Relaxed surfaces of NiPt3Si4 (P21/m)

Miller indices refer to the conventional cell with roughly a = 5.5 Å, b = 3.6 Å, c = 11.9 Å, beta = 90.2°. A slab's termination, or an adsorbate's site, needn't be the most stable one. Unless it was free, the lattice is the bulk crystal's, which may come from another functional.

A (012) slab with H added as an adsorbate (1 H, 6 Ni, 18 Pt and 24 Si atoms), relaxed in r2SCAN with the first 28 atoms held:
49
Lattice="5.4754 0 0 -0.0172 13.7716 0 0 0 22.4203" pbc="T T F"
Si 0.984 1.656 5.9
Si 1.733 5.182 6.04
Si 1.721 11.92 6.013
Si 0.872 8.546 6.14
Pt 2.726 3.088 6.883
Pt 2.705 9.941 6.931
Pt -0.009 13.316 6.881
Pt 2.702 0.228 7.027
Ni 0.016 6.518 7.001
Pt 0.042 3.768 7.066
Pt 2.67 7.145 7.098
Ni 0.046 10.538 7.257
Si 4.509 1.657 7.741
Si 3.764 5.154 7.812
Si 4.53 8.516 7.828
Si 3.746 11.927 7.814
Si 1.043 0 8.959
Si 1.665 3.527 8.978
Si 0.92 6.905 9.02
Si 1.642 10.271 9.009
Pt 2.721 1.473 9.878
Ni 0.031 4.911 9.902
Pt 2.69 8.326 9.912
Pt -0.005 11.73 9.9
Pt 5.463 2.042 10.02
Pt 2.768 5.446 10.009
Ni 5.427 8.86 10.019
Pt 2.737 12.299 10.042
Si 3.819 3.5 10.912
Si 4.542 6.865 10.888
Si 3.794 10.247 10.923
Si 4.428 0.005 10.962
Si 1.707 1.851 12.112
Si 0.917 5.256 12.088
Si 1.674 8.622 12.12
Si 0.924 12.128 12.173
Ni 5.41 3.236 12.67
Pt 2.783 6.631 12.795
Ni 5.438 7.254 12.912
Pt 5.395 10.014 12.894
Pt 2.742 13.549 12.885
Pt 5.456 0.462 13.046
Pt 2.754 3.84 12.986
Pt 2.714 10.69 12.996
Si 4.569 5.261 13.779
Si 3.732 1.864 13.912
Si 3.723 8.569 13.885
Si 4.459 12.105 13.991
H 3.445 8.611 15.343

A (012) slab with H added as an adsorbate (1 H, 6 Ni, 18 Pt and 24 Si atoms), relaxed in r2SCAN with the first 28 atoms held:
49
Lattice="5.4754 0 0 -0.0172 13.7716 0 0 0 22.4203" pbc="T T F"
Si 0.984 1.656 5.9
Si 1.733 5.182 6.04
Si 1.721 11.92 6.013
Si 0.872 8.546 6.14
Pt 2.726 3.088 6.883
Pt 2.705 9.941 6.931
Pt -0.009 13.316 6.881
Pt 2.702 0.228 7.027
Ni 0.016 6.518 7.001
Pt 0.042 3.768 7.066
Pt 2.67 7.145 7.098
Ni 0.046 10.538 7.257
Si 4.509 1.657 7.741
Si 3.764 5.154 7.812
Si 4.53 8.516 7.828
Si 3.746 11.927 7.814
Si 1.043 0 8.959
Si 1.665 3.527 8.978
Si 0.92 6.905 9.02
Si 1.642 10.271 9.009
Pt 2.721 1.473 9.878
Ni 0.031 4.911 9.902
Pt 2.69 8.326 9.912
Pt -0.005 11.73 9.9
Pt 5.463 2.042 10.02
Pt 2.768 5.446 10.009
Ni 5.427 8.86 10.019
Pt 2.737 12.299 10.042
Si 3.811 3.498 10.897
Si 4.541 6.868 10.879
Si 3.795 10.247 10.941
Si 4.415 13.77 10.961
Si 1.724 1.837 12.108
Si 0.916 5.269 12.134
Si 1.722 8.612 12.117
Si 0.963 12.112 12.18
Ni 5.42 3.229 12.624
Pt 5.436 10.004 12.84
Pt 2.805 6.623 12.872
Ni 5.448 7.277 12.888
Pt 2.766 13.541 12.9
Pt 0.004 0.449 13.037
Pt 2.746 3.829 12.976
Pt 2.749 10.683 13.046
Si 4.575 5.2 13.79
Si 3.769 1.877 13.873
Si 3.75 8.584 13.866
Si 4.49 12.112 14.019
H 4.938 5.195 15.232

A (012) slab with CH3 added as an adsorbate (1 C, 3 H, 6 Ni, 18 Pt and 24 Si atoms), relaxed in r2SCAN with the first 28 atoms held:
52
Lattice="5.4754 0 0 -0.0172 13.7716 0 0 0 22.4203" pbc="T T F"
Si 0.984 1.656 5.9
Si 1.733 5.182 6.04
Si 1.721 11.92 6.013
Si 0.872 8.546 6.14
Pt 2.726 3.088 6.883
Pt 2.705 9.941 6.931
Pt -0.009 13.316 6.881
Pt 2.702 0.228 7.027
Ni 0.016 6.518 7.001
Pt 0.042 3.768 7.066
Pt 2.67 7.145 7.098
Ni 0.046 10.538 7.257
Si 4.509 1.657 7.741
Si 3.764 5.154 7.812
Si 4.53 8.516 7.828
Si 3.746 11.927 7.814
Si 1.043 0 8.959
Si 1.665 3.527 8.978
Si 0.92 6.905 9.02
Si 1.642 10.271 9.009
Pt 2.721 1.473 9.878
Ni 0.031 4.911 9.902
Pt 2.69 8.326 9.912
Pt -0.005 11.73 9.9
Pt 5.463 2.042 10.02
Pt 2.768 5.446 10.009
Ni 5.427 8.86 10.019
Pt 2.737 12.299 10.042
Si 3.819 3.501 10.911
Si 4.541 6.865 10.888
Si 3.796 10.245 10.924
Si 4.428 0.004 10.962
Si 1.707 1.853 12.112
Si 0.921 5.26 12.088
Si 1.675 8.624 12.121
Si 0.925 12.126 12.175
Ni 5.411 3.239 12.667
Pt 2.788 6.637 12.799
Ni 5.438 7.257 12.909
Pt 5.395 10.01 12.9
Pt 2.741 13.551 12.884
Pt 5.455 0.465 13.045
Pt 2.755 3.843 12.984
Pt 2.716 10.689 12.996
Si 4.574 5.259 13.776
Si 3.732 1.867 13.912
Si 3.722 8.572 13.915
Si 4.461 12.111 13.988
C 3.391 8.59 15.757
H 2.319 8.638 15.948
H 3.782 7.673 16.202
H 3.871 9.45 16.224

A (012) slab (6 Ni, 18 Pt and 24 Si atoms), relaxed in HSE06+D4 with the first 28 atoms held:
48
Lattice="5.4754 0 0 -0.0172 13.7716 0 0 0 22.4203" pbc="T T F"
Si 0.984 1.656 5.9
Si 1.733 5.182 6.04
Si 1.721 11.92 6.013
Si 0.872 8.546 6.14
Pt 2.726 3.088 6.883
Pt 2.705 9.941 6.931
Pt -0.009 13.316 6.881
Pt 2.702 0.228 7.027
Ni 0.016 6.518 7.001
Pt 0.042 3.768 7.066
Pt 2.67 7.145 7.098
Ni 0.046 10.538 7.257
Si 4.509 1.657 7.741
Si 3.764 5.154 7.812
Si 4.53 8.516 7.828
Si 3.746 11.927 7.814
Si 1.043 0 8.959
Si 1.665 3.527 8.978
Si 0.92 6.905 9.02
Si 1.642 10.271 9.009
Pt 2.721 1.473 9.878
Ni 0.031 4.911 9.902
Pt 2.69 8.326 9.912
Pt -0.005 11.73 9.9
Pt 5.463 2.042 10.02
Pt 2.768 5.446 10.009
Ni 5.427 8.86 10.019
Pt 2.737 12.299 10.042
Si 4.542 6.875 10.835
Si 3.804 3.498 10.851
Si 3.778 10.243 10.875
Si 4.434 13.768 10.898
Si 1.701 1.913 12.05
Si 0.95 5.311 12.003
Si 1.677 8.678 12.046
Si 0.952 12.178 12.125
Ni 5.416 3.299 12.577
Pt 2.794 6.683 12.724
Pt 5.407 10.073 12.742
Ni 5.451 7.316 12.829
Pt 2.762 13.606 12.788
Pt 2.749 3.894 12.916
Pt 2.723 10.754 12.95
Pt 5.473 0.51 12.958
Si 4.584 5.293 13.649
Si 3.723 8.657 13.742
Si 3.74 1.907 13.773
Si 4.464 12.179 13.927

A (012) slab with H added as an adsorbate (1 H, 6 Ni, 18 Pt and 24 Si atoms), relaxed in HSE06+D4 with the first 28 atoms held:
49
Lattice="5.4754 0 0 -0.0172 13.7716 0 0 0 22.4203" pbc="T T F"
Si 0.984 1.656 5.9
Si 1.733 5.182 6.04
Si 1.721 11.92 6.013
Si 0.872 8.546 6.14
Pt 2.726 3.088 6.883
Pt 2.705 9.941 6.931
Pt -0.009 13.316 6.881
Pt 2.702 0.228 7.027
Ni 0.016 6.518 7.001
Pt 0.042 3.768 7.066
Pt 2.67 7.145 7.098
Ni 0.046 10.538 7.257
Si 4.509 1.657 7.741
Si 3.764 5.154 7.812
Si 4.53 8.516 7.828
Si 3.746 11.927 7.814
Si 1.043 0 8.959
Si 1.665 3.527 8.978
Si 0.92 6.905 9.02
Si 1.642 10.271 9.009
Pt 2.721 1.473 9.878
Ni 0.031 4.911 9.902
Pt 2.69 8.326 9.912
Pt -0.005 11.73 9.9
Pt 5.463 2.042 10.02
Pt 2.768 5.446 10.009
Ni 5.427 8.86 10.019
Pt 2.737 12.299 10.042
Si 3.81 3.503 10.85
Si 4.54 6.876 10.828
Si 4.446 0.005 10.898
Si 3.781 10.242 10.855
Si 0.939 5.315 12.005
Si 1.7 1.917 12.055
Si 1.664 8.68 12.058
Si 0.934 12.19 12.111
Ni 5.419 3.301 12.579
Pt 2.791 6.685 12.704
Ni 5.448 7.313 12.827
Pt 5.389 10.083 12.773
Pt 2.751 13.611 12.782
Pt 2.752 3.904 12.91
Pt 2.711 10.756 12.909
Pt 5.464 0.512 12.965
Si 4.569 5.325 13.654
Si 3.74 1.922 13.781
Si 3.725 8.635 13.766
Si 4.457 12.165 13.891
H 3.453 8.692 15.226

A (012) slab with CH3 added as an adsorbate (1 C, 3 H, 6 Ni, 18 Pt and 24 Si atoms), relaxed in HSE06+D4 with the first 28 atoms held:
52
Lattice="5.4754 0 0 -0.0172 13.7716 0 0 0 22.4203" pbc="T T F"
Si 0.984 1.656 5.9
Si 1.733 5.182 6.04
Si 1.721 11.92 6.013
Si 0.872 8.546 6.14
Pt 2.726 3.088 6.883
Pt 2.705 9.941 6.931
Pt -0.009 13.316 6.881
Pt 2.702 0.228 7.027
Ni 0.016 6.518 7.001
Pt 0.042 3.768 7.066
Pt 2.67 7.145 7.098
Ni 0.046 10.538 7.257
Si 4.509 1.657 7.741
Si 3.764 5.154 7.812
Si 4.53 8.516 7.828
Si 3.746 11.927 7.814
Si 1.043 0 8.959
Si 1.665 3.527 8.978
Si 0.92 6.905 9.02
Si 1.642 10.271 9.009
Pt 2.721 1.473 9.878
Ni 0.031 4.911 9.902
Pt 2.69 8.326 9.912
Pt -0.005 11.73 9.9
Pt 5.463 2.042 10.02
Pt 2.768 5.446 10.009
Ni 5.427 8.86 10.019
Pt 2.737 12.299 10.042
Si 3.81 3.503 10.848
Si 4.539 6.877 10.828
Si 4.446 0.004 10.899
Si 3.782 10.241 10.854
Si 0.944 5.32 12.004
Si 1.7 1.92 12.054
Si 1.665 8.683 12.058
Si 0.932 12.192 12.112
Ni 5.42 3.305 12.577
Pt 2.796 6.693 12.706
Ni 5.449 7.317 12.824
Pt 5.387 10.082 12.773
Pt 2.749 13.615 12.782
Pt 2.753 3.907 12.909
Pt 2.71 10.758 12.905
Pt 5.463 0.516 12.965
Si 4.575 5.326 13.649
Si 3.739 1.926 13.781
Si 3.723 8.641 13.789
Si 4.456 12.17 13.891
C 3.396 8.684 15.628
H 2.323 8.723 15.816
H 3.798 7.778 16.088
H 3.867 9.559 16.078
